Relaxed structures from a DFT study of Cl substituting for Rh at the Σ3 (112)[1-10] symmetric tilt grain boundary in CsCl-type RhAl

They can include metastable forms and reference structures, such as a clean host or a free molecule. Learned potentials proposed many of the starting structures, and made any amorphous part.

A slab (Al96ClRh95), relaxed in r2SCAN with the first 24 atoms held:
192
Lattice="8.4246 5.159 0 -8.4246 5.159 0 0 0 41.01" pbc="T T F"
Rh -4.213 4.344 18.525
Rh 0 4.344 18.525
Rh 4.213 4.344 18.525
Rh 0 9.503 18.525
Al 0 1.785 18.557
Al -4.212 6.944 18.557
Al 0 6.944 18.557
Al 4.212 6.944 18.557
Rh -2.107 2.648 19.896
Rh 2.106 2.648 19.896
Al -6.319 5.22 19.896
Al -2.106 5.22 19.896
Al 2.106 5.22 19.896
Al 6.318 5.22 19.896
Rh -2.106 7.807 19.896
Rh 2.106 7.807 19.896
Al 0 1.784 21.236
Al -4.212 6.943 21.236
Al 0 6.943 21.236
Al 4.212 6.943 21.236
Rh -4.213 4.344 21.27
Rh 0 4.344 21.27
Rh 4.213 4.344 21.27
Rh 0 9.503 21.27
Al 0.001 3.411 6.514
Al -0.017 8.57 6.515
Rh -0.028 0.824 6.604
Al 4.205 3.454 6.589
Al -4.22 3.618 6.56
Rh 0.015 5.982 6.604
Rh -4.219 6.07 6.588
Al 2.083 1.664 7.531
Al -2.095 6.824 7.531
Al -2.129 1.639 7.557
Rh -6.325 4.203 7.643
Rh -2.115 4.203 7.644
Al 2.115 6.798 7.558
Rh 2.12 4.234 7.677
Rh 6.29 4.235 7.678
Al 4.205 5.172 8.763
Rh 4.205 7.689 8.847
Rh -0.01 2.56 8.926
Al -0.01 5.144 8.867
Al -4.22 5.169 8.867
Rh -4.22 7.729 8.937
Rh -0.004 7.719 8.927
Al -0.005 10.303 8.867
Al -2.121 3.431 10.036
Al 2.107 8.59 10.037
Al 2.1 3.431 10.052
Rh -6.326 6.013 10.098
Rh -2.112 6.013 10.097
Rh 2.114 6.012 10.096
Rh 6.296 6.012 10.096
Al -2.114 8.59 10.053
Al -0.013 1.714 11.296
Rh -4.218 4.297 11.304
Rh -0.004 4.297 11.305
Rh 4.206 4.298 11.303
Al -4.218 6.876 11.305
Al 0.001 6.873 11.296
Al 4.206 6.879 11.28
Rh -0.009 9.457 11.306
Rh -2.114 2.595 12.515
Rh 2.099 2.591 12.521
Al -6.324 5.167 12.502
Al -2.11 5.167 12.502
Al 2.104 5.166 12.501
Al 6.31 5.166 12.501
Rh -2.109 7.75 12.522
Rh 2.103 7.754 12.515
Rh -0.006 0.87 13.722
Al -4.216 3.458 13.721
Al -0.005 3.457 13.721
Al 4.208 3.46 13.717
Rh -4.217 6.031 13.727
Rh -0.002 6.029 13.722
Rh 4.208 6.032 13.718
Al -0.004 8.615 13.721
Al -2.11 1.739 14.947
Al 2.103 1.739 14.949
Rh -6.322 4.325 14.943
Rh -2.109 4.324 14.944
Rh 2.104 4.325 14.943
Rh 6.315 4.325 14.944
Al -2.109 6.898 14.949
Al 2.104 6.898 14.947
Rh -4.214 2.604 16.122
Rh -0.003 2.604 16.123
Rh 4.21 2.606 16.124
Rh -0.002 7.763 16.123
Al -0.003 0.03 16.169
Al -4.215 5.19 16.17
Al -0.002 5.189 16.169
Al 4.21 5.19 16.167
Al -2.107 3.474 17.414
Al 2.105 3.475 17.413
Rh -6.32 6.067 17.387
Rh -2.107 6.067 17.387
Rh 2.105 6.067 17.387
Rh 6.317 6.067 17.387
Al -2.107 8.633 17.413
Al 2.105 8.633 17.413
Al -2.107 3.475 22.378
Al 2.106 3.475 22.377
Rh -6.319 6.068 22.406
Rh -2.107 6.068 22.406
Rh 2.105 6.068 22.406
Rh 6.317 6.068 22.407
Al -2.107 8.633 22.378
Al 2.105 8.634 22.377
Al -0.002 0.032 23.624
Al -4.214 5.191 23.625
Al -0.003 5.191 23.625
Al 4.21 5.191 23.624
Rh -4.214 2.606 23.671
Rh -0.002 2.606 23.671
Rh 4.211 2.606 23.672
Rh -0.002 7.765 23.672
Al -2.109 1.74 24.842
Al 2.103 1.74 24.84
Al -2.109 6.899 24.842
Al 2.103 6.899 24.84
Rh -6.321 4.325 24.851
Rh -2.109 4.324 24.852
Rh 2.103 4.324 24.851
Rh 6.315 4.323 24.854
Rh -0.004 0.876 26.07
Al -4.216 3.461 26.074
Al -0.004 3.461 26.074
Al 4.209 3.46 26.073
Rh -4.216 6.035 26.072
Rh -0.005 6.035 26.072
Rh 4.208 6.035 26.07
Al -0.004 8.619 26.073
Rh -2.111 2.591 27.282
Rh 2.101 2.591 27.279
Al -6.324 5.172 27.282
Al -2.111 5.171 27.283
Al 2.101 5.172 27.282
Al 6.313 5.171 27.284
Rh -2.111 7.748 27.286
Rh 2.101 7.75 27.279
Al -0.005 1.726 28.507
Rh -4.218 4.314 28.489
Rh -0.006 4.314 28.489
Rh 4.207 4.311 28.487
Al -4.218 6.886 28.512
Al -0.006 6.886 28.513
Al 4.206 6.885 28.506
Rh -0.007 9.47 28.487
Al -2.113 3.437 29.717
Al 2.1 3.435 29.711
Rh -6.325 6.016 29.703
Rh -2.113 6.011 29.711
Rh 2.1 6.016 29.703
Rh 6.312 6.015 29.705
Al -2.112 8.596 29.728
Al 2.099 8.594 29.71
Rh -0.008 2.581 30.898
Rh 4.205 2.58 30.912
Rh -0.007 7.739 30.912
Rh 4.206 7.741 30.898
Al -4.217 5.157 30.972
Al -0.009 5.157 30.972
Al 4.208 5.151 30.957
Al -0.01 10.31 30.957
Al 2.099 1.712 32.15
Rh -6.324 4.285 32.086
Rh -2.113 4.268 32.11
Rh 2.097 4.285 32.085
Rh 6.311 4.284 32.11
Al -2.113 1.705 32.157
Al -2.113 6.865 32.156
Al 2.098 6.872 32.15
Rh -0.021 0.789 33.311
Rh 4.221 5.947 33.311
Rh -4.22 5.947 33.36
Rh -0.004 5.949 33.359
Al -4.222 3.401 33.457
Al -0.003 3.402 33.46
Al 4.208 3.397 33.487
Al -0.009 8.557 33.49
Rh -2.112 2.616 34.445
Rh 2.097 2.567 34.416
Rh -2.113 7.707 34.424
Rh 2.106 7.726 34.417
Al -2.111 5.148 34.53
Al -6.337 5.151 34.482
Al 2.113 5.151 34.482
Al 6.311 5.105 34.571
Cl 6.323 6.313 36.466

A slab (Al96ClRh95), relaxed in r2SCAN with the first 24 atoms held:
192
Lattice="8.4246 5.159 0 -8.4246 5.159 0 0 0 41.01" pbc="T T F"
Rh -4.213 4.344 18.525
Rh 0 4.344 18.525
Rh 4.213 4.344 18.525
Rh 0 9.503 18.525
Al 0 1.785 18.557
Al -4.212 6.944 18.557
Al 0 6.944 18.557
Al 4.212 6.944 18.557
Rh -2.107 2.648 19.896
Rh 2.106 2.648 19.896
Al -6.319 5.22 19.896
Al -2.106 5.22 19.896
Al 2.106 5.22 19.896
Al 6.318 5.22 19.896
Rh -2.106 7.807 19.896
Rh 2.106 7.807 19.896
Al 0 1.784 21.236
Al -4.212 6.943 21.236
Al 0 6.943 21.236
Al 4.212 6.943 21.236
Rh -4.213 4.344 21.27
Rh 0 4.344 21.27
Rh 4.213 4.344 21.27
Rh 0 9.503 21.27
Al -4.218 3.422 6.514
Al -0.006 3.422 6.514
Al 4.207 3.422 6.514
Al -0.006 8.581 6.514
Rh -0.006 0.832 6.588
Rh -4.218 5.991 6.588
Rh -0.006 5.991 6.588
Rh 4.207 5.991 6.588
Al -2.113 1.674 7.527
Al 2.1 1.674 7.527
Al -2.113 6.833 7.527
Al 2.1 6.833 7.527
Rh -6.324 4.23 7.652
Rh -2.112 4.23 7.652
Rh 2.1 4.23 7.652
Rh 6.313 4.23 7.652
Rh -0.008 2.568 8.916
Al -4.22 5.153 8.858
Al -0.007 5.153 8.858
Al 4.205 5.153 8.858
Rh -4.22 7.727 8.916
Rh -0.007 7.727 8.916
Rh 4.205 7.727 8.916
Al -0.007 10.312 8.858
Al -2.113 3.439 10.039
Al 2.099 3.439 10.039
Al -2.113 8.598 10.039
Al 2.099 8.598 10.039
Rh -6.326 6.022 10.102
Rh -2.113 6.022 10.102
Rh 2.099 6.022 10.102
Rh 6.311 6.022 10.102
Al -0.006 1.721 11.295
Rh -4.219 4.3 11.305
Rh -0.007 4.3 11.305
Rh 4.206 4.3 11.305
Al -4.219 6.88 11.295
Al -0.006 6.88 11.295
Al 4.206 6.88 11.295
Rh -0.007 9.459 11.305
Rh -2.112 2.599 12.523
Rh 2.1 2.599 12.523
Al -6.324 5.171 12.502
Al -2.112 5.171 12.502
Al 2.101 5.171 12.502
Al 6.313 5.171 12.502
Rh -2.112 7.758 12.523
Rh 2.1 7.758 12.523
Rh -0.005 0.873 13.722
Al -4.217 3.461 13.721
Al -0.005 3.461 13.721
Al 4.208 3.461 13.721
Rh -4.217 6.032 13.722
Rh -0.005 6.032 13.722
Rh 4.208 6.032 13.722
Al -0.005 8.62 13.721
Al -2.11 1.742 14.948
Al 2.103 1.742 14.948
Rh -6.322 4.329 14.946
Rh -2.11 4.329 14.946
Rh 2.103 4.329 14.946
Rh 6.315 4.329 14.946
Al -2.11 6.901 14.948
Al 2.103 6.901 14.948
Rh -4.215 2.606 16.123
Rh -0.002 2.606 16.123
Rh 4.21 2.606 16.123
Rh -0.002 7.765 16.123
Al -0.003 0.033 16.169
Al -4.215 5.192 16.169
Al -0.002 5.192 16.169
Al 4.21 5.192 16.169
Al -2.107 3.476 17.414
Al 2.105 3.475 17.414
Rh -6.32 6.069 17.387
Rh -2.107 6.069 17.388
Rh 2.105 6.069 17.387
Rh 6.317 6.069 17.387
Al -2.107 8.635 17.414
Al 2.105 8.634 17.414
Al -2.107 3.476 22.378
Al 2.105 3.476 22.377
Rh -6.32 6.07 22.406
Rh -2.108 6.07 22.407
Rh 2.104 6.07 22.406
Rh 6.317 6.07 22.406
Al -2.107 8.635 22.377
Al 2.105 8.636 22.378
Al -0.002 0.034 23.625
Al -4.215 5.194 23.625
Al -0.003 5.193 23.625
Al 4.209 5.195 23.624
Rh -4.215 2.611 23.671
Rh -0.003 2.608 23.673
Rh 4.21 2.61 23.671
Rh -0.003 7.767 23.672
Al -2.11 1.744 24.841
Al 2.103 1.743 24.841
Al -2.111 6.902 24.842
Al 2.102 6.903 24.839
Rh -6.322 4.329 24.852
Rh -2.11 4.327 24.855
Rh 2.102 4.328 24.852
Rh 6.315 4.327 24.852
Rh -0.004 0.879 26.074
Al -4.217 3.468 26.077
Al -0.006 3.464 26.074
Al 4.207 3.467 26.071
Rh -4.217 6.042 26.07
Rh -0.008 6.038 26.072
Rh 4.207 6.045 26.066
Al -0.005 8.624 26.073
Rh -2.109 2.594 27.285
Rh 2.1 2.596 27.282
Al -6.321 5.177 27.287
Al -2.117 5.176 27.289
Al 2.099 5.178 27.278
Al 6.312 5.178 27.277
Rh -2.114 7.755 27.285
Rh 2.095 7.756 27.278
Al -0.001 1.729 28.511
Rh -4.22 4.317 28.489
Rh -0.009 4.317 28.491
Rh 4.205 4.33 28.478
Al -4.221 6.89 28.507
Al -0.015 6.886 28.506
Al 4.204 6.899 28.506
Rh -0.008 9.478 28.492
Al -2.112 3.446 29.726
Al 2.103 3.442 29.709
Rh -6.314 6.02 29.712
Rh -2.131 6.015 29.717
Rh 2.099 6.024 29.701
Rh 6.308 6.02 29.707
Al -2.12 8.601 29.712
Al 2.092 8.601 29.709
Rh -4.223 2.609 30.907
Rh 0.006 2.576 30.906
Rh 4.206 2.589 30.904
Rh -0.028 7.729 30.891
Al -4.223 5.191 31.031
Al -0.016 5.15 30.953
Al 4.202 5.173 30.959
Al 8.414 5.155 30.959
Al -2.118 1.715 32.131
Rh -6.327 4.304 32.081
Rh -2.134 4.312 32.12
Rh 2.098 4.282 32.089
Rh 6.309 4.274 32.103
Al 2.091 6.881 32.136
Al 2.147 1.702 32.179
Al -2.168 6.855 32.185
Rh -0.019 0.791 33.344
Rh -0.021 5.952 33.317
Rh 4.189 5.959 33.337
Al -4.222 3.394 33.43
Al 0 3.378 33.446
Al 4.181 3.399 33.432
Al -0.02 8.542 33.433
Rh -2.128 2.562 34.393
Rh 2.074 2.552 34.439
Rh -2.144 7.797 34.435
Rh 2.104 7.776 34.401
Al -6.414 5.131 34.479
Al 2.089 5.193 34.474
Al 6.273 5.164 34.502
Al -1.957 5.043 34.556
Cl -2.687 6.245 36.281
